Relaxed structures from a DFT study of AsH3 adsorbed on hydroxylated monoclinic HfO2(-111), with 2.3 terminal OH and 2.3 bridging OH per nm²

They can include metastable forms and reference structures, such as a clean host or a free molecule. Learned potentials proposed many of the starting structures, and made any amorphous part.

A slab (AsH15Hf36O78), relaxed in r2SCAN+rVV10 with the first 45 atoms held:
130
Lattice="11.8704 0 0 -4.9449 11.0328 0 0 0 28" pbc="T T F"
H 5.751 0.775 5.004
H 0.148 4.439 5
H 6.411 8.122 5.001
O 6.536 0.742 5.556
O 0.933 4.409 5.553
O 7.196 8.091 5.554
H 7.313 2.317 5.789
H 1.708 5.995 5.787
H -3.897 9.674 5.787
O 7.827 3.063 6.194
O 2.221 6.74 6.193
O -3.384 10.418 6.194
O 10.59 0.437 6.717
O 4.985 4.115 6.717
O -0.62 7.793 6.717
O 4.18 0.523 6.891
O -1.425 4.201 6.891
O 4.84 7.878 6.891
O 1.743 1.992 7.309
Hf 9.5 2.307 7.263
O 8.008 5.67 7.308
Hf 3.895 5.984 7.263
O 2.403 9.348 7.307
Hf -1.71 9.662 7.263
Hf 6.26 0.164 7.485
O 8.253 0.694 7.528
Hf 3.756 2.563 7.468
Hf 0.655 3.841 7.484
O 2.648 4.372 7.528
Hf -1.849 6.241 7.467
Hf 6.92 7.519 7.484
O -2.957 8.05 7.527
Hf 4.416 9.918 7.467
Hf 0.508 0.409 7.787
Hf 6.774 4.087 7.787
Hf 1.168 7.764 7.787
O 5.817 2.115 8.188
O 0.213 5.793 8.187
O 6.478 9.47 8.187
O -0.555 2.245 8.378
O 5.71 5.923 8.378
O 0.104 9.6 8.378
O 8.502 3.201 8.729
O 2.897 6.879 8.728
O -2.708 10.556 8.728
O 3.7 2.766 9.436
O -1.908 6.438 9.433
O 4.356 10.119 9.433
O 6.614 0.149 9.789
O 1.007 3.825 9.791
O 7.272 7.5 9.785
O 0.204 0.302 9.94
O 6.471 3.976 9.938
O 0.865 7.652 9.937
Hf 5.492 1.978 10.297
Hf -0.113 5.653 10.294
Hf 6.151 9.331 10.293
Hf 5.996 5.952 10.545
Hf 0.392 9.63 10.546
O 4.227 0.413 10.62
Hf -0.269 2.278 10.568
O -1.38 4.09 10.623
O 4.884 7.766 10.619
O 9.624 1.681 10.682
O 4.018 5.357 10.675
O -1.585 9.037 10.672
Hf -2.7 10.853 10.749
Hf 8.517 3.495 10.754
Hf 2.905 7.169 10.752
Hf 8.36 0.115 10.984
Hf 2.754 3.795 10.988
Hf -2.85 7.477 10.978
O 1.774 1.796 11.354
O 8.034 5.468 11.356
O 2.429 9.143 11.354
O 7.24 1.955 11.51
O 1.627 5.627 11.511
O -3.975 9.311 11.495
O 4.554 3.007 11.849
O -1.051 6.685 11.841
O 5.208 10.357 11.839
O -0.281 2.529 12.602
O 5.979 6.204 12.578
O 0.379 9.882 12.577
O 8.816 3.532 12.948
O 3.196 7.196 12.925
O -2.405 10.874 12.918
O 2.429 3.66 13.085
O -3.185 7.35 13.063
O 3.073 11 13.076
Hf 1.467 1.676 13.507
Hf 7.73 5.363 13.504
Hf 2.131 9.032 13.511
O 5.604 1.39 13.748
O 6.257 8.734 13.734
Hf 7.599 1.92 13.796
Hf 4.498 3.208 13.811
O -0.02 5.068 13.78
Hf 1.981 5.598 13.812
Hf -1.112 6.907 13.799
Hf -3.622 9.281 13.799
Hf 5.155 10.556 13.8
O 0.243 0.083 14.003
O 6.514 3.768 14.014
Hf 5.003 7.14 14.038
O 0.904 7.448 14.009
Hf -0.599 10.824 14.034
Hf -1.267 3.475 14.102
O 9.665 1.523 14.373
O 4.056 5.242 14.417
O -1.55 8.926 14.413
O 3.272 1.659 14.568
O -2.36 5.405 14.559
O 3.923 9.013 14.576
O 0.475 2.692 15.094
O 6.681 6.389 15.104
O 1.077 10.067 15.101
H 0.982 3.442 15.501
H 7.199 7.144 15.493
H 1.592 10.819 15.494
O 7.334 1.333 15.738
O 7.964 8.682 15.729
O 1.709 5.016 15.751
H 8.153 1.192 16.22
H 2.517 4.977 16.27
H -3.108 8.642 16.262
As 9.841 3.674 16.946
H 8.444 4.107 17.298
H -1.321 4.752 17.72
H 9.968 2.601 17.998

A slab (AsH15Hf36O78), relaxed in r2SCAN+rVV10 with the first 45 atoms held:
130
Lattice="11.8704 0 0 -4.9449 11.0328 0 0 0 28" pbc="T T F"
H 5.751 0.775 5.004
H 0.148 4.439 5
H 6.411 8.122 5.001
O 6.536 0.742 5.556
O 0.933 4.409 5.553
O 7.196 8.091 5.554
H 7.313 2.317 5.789
H 1.708 5.995 5.787
H -3.897 9.674 5.787
O 7.827 3.063 6.194
O 2.221 6.74 6.193
O -3.384 10.418 6.194
O 10.59 0.437 6.717
O 4.985 4.115 6.717
O -0.62 7.793 6.717
O 4.18 0.523 6.891
O -1.425 4.201 6.891
O 4.84 7.878 6.891
O 1.743 1.992 7.309
Hf 9.5 2.307 7.263
O 8.008 5.67 7.308
Hf 3.895 5.984 7.263
O 2.403 9.348 7.307
Hf -1.71 9.662 7.263
Hf 6.26 0.164 7.485
O 8.253 0.694 7.528
Hf 3.756 2.563 7.468
Hf 0.655 3.841 7.484
O 2.648 4.372 7.528
Hf -1.849 6.241 7.467
Hf 6.92 7.519 7.484
O -2.957 8.05 7.527
Hf 4.416 9.918 7.467
Hf 0.508 0.409 7.787
Hf 6.774 4.087 7.787
Hf 1.168 7.764 7.787
O 5.817 2.115 8.188
O 0.213 5.793 8.187
O 6.478 9.47 8.187
O -0.555 2.245 8.378
O 5.71 5.923 8.378
O 0.104 9.6 8.378
O 8.502 3.201 8.729
O 2.897 6.879 8.728
O -2.708 10.556 8.728
O 3.7 2.766 9.436
O -1.908 6.438 9.433
O 4.356 10.119 9.433
O 6.614 0.149 9.789
O 1.007 3.825 9.791
O 7.272 7.5 9.785
O 0.204 0.302 9.94
O 6.471 3.976 9.938
O 0.864 7.652 9.937
Hf 5.492 1.978 10.297
Hf -0.113 5.653 10.294
Hf 6.151 9.331 10.293
Hf 5.996 5.952 10.545
Hf 0.392 9.63 10.545
O 4.227 0.413 10.62
Hf -0.269 2.278 10.569
O -1.38 4.09 10.623
O 4.884 7.766 10.619
O 9.624 1.68 10.682
O 4.018 5.357 10.675
O -1.585 9.037 10.672
Hf -2.7 10.853 10.749
Hf 8.516 3.495 10.754
Hf 2.905 7.169 10.752
Hf 8.36 0.115 10.984
Hf 2.754 3.795 10.988
Hf -2.85 7.477 10.978
O 1.774 1.796 11.354
O 8.034 5.468 11.356
O 2.429 9.143 11.354
O 7.24 1.955 11.51
O 1.627 5.627 11.511
O -3.975 9.311 11.495
O 4.554 3.007 11.849
O -1.051 6.685 11.841
O 5.208 10.357 11.839
O -0.281 2.529 12.602
O 5.979 6.204 12.578
O 0.379 9.882 12.577
O 8.816 3.532 12.948
O 3.196 7.196 12.925
O -2.405 10.874 12.918
O 2.429 3.66 13.085
O -3.185 7.35 13.063
O 3.073 11 13.076
Hf 1.467 1.676 13.507
Hf 7.73 5.363 13.505
Hf 2.131 9.032 13.511
O 5.604 1.39 13.748
O 6.257 8.734 13.734
Hf 7.599 1.92 13.796
Hf 4.498 3.208 13.811
O -0.02 5.068 13.78
Hf 1.981 5.598 13.812
Hf -1.112 6.907 13.8
Hf -3.622 9.281 13.799
Hf 5.155 10.555 13.8
O 0.243 0.083 14.003
O 6.514 3.768 14.014
Hf 5.003 7.14 14.038
O 0.904 7.448 14.009
Hf -0.599 10.824 14.034
Hf -1.267 3.475 14.103
O 9.665 1.523 14.372
O 4.056 5.242 14.416
O -1.55 8.926 14.412
O 3.272 1.659 14.568
O -2.36 5.404 14.559
O 3.923 9.013 14.576
O 0.476 2.692 15.094
O 6.681 6.389 15.104
O 1.077 10.066 15.1
H 0.982 3.442 15.501
H 7.199 7.144 15.493
H 1.592 10.819 15.494
O 7.334 1.333 15.738
O 7.964 8.682 15.729
O 1.71 5.016 15.751
H 8.152 1.191 16.221
H 2.518 4.977 16.269
H -3.108 8.642 16.261
As 9.842 3.659 16.947
H 8.444 4.083 17.306
H -1.323 4.728 17.736
H 9.972 2.572 17.984
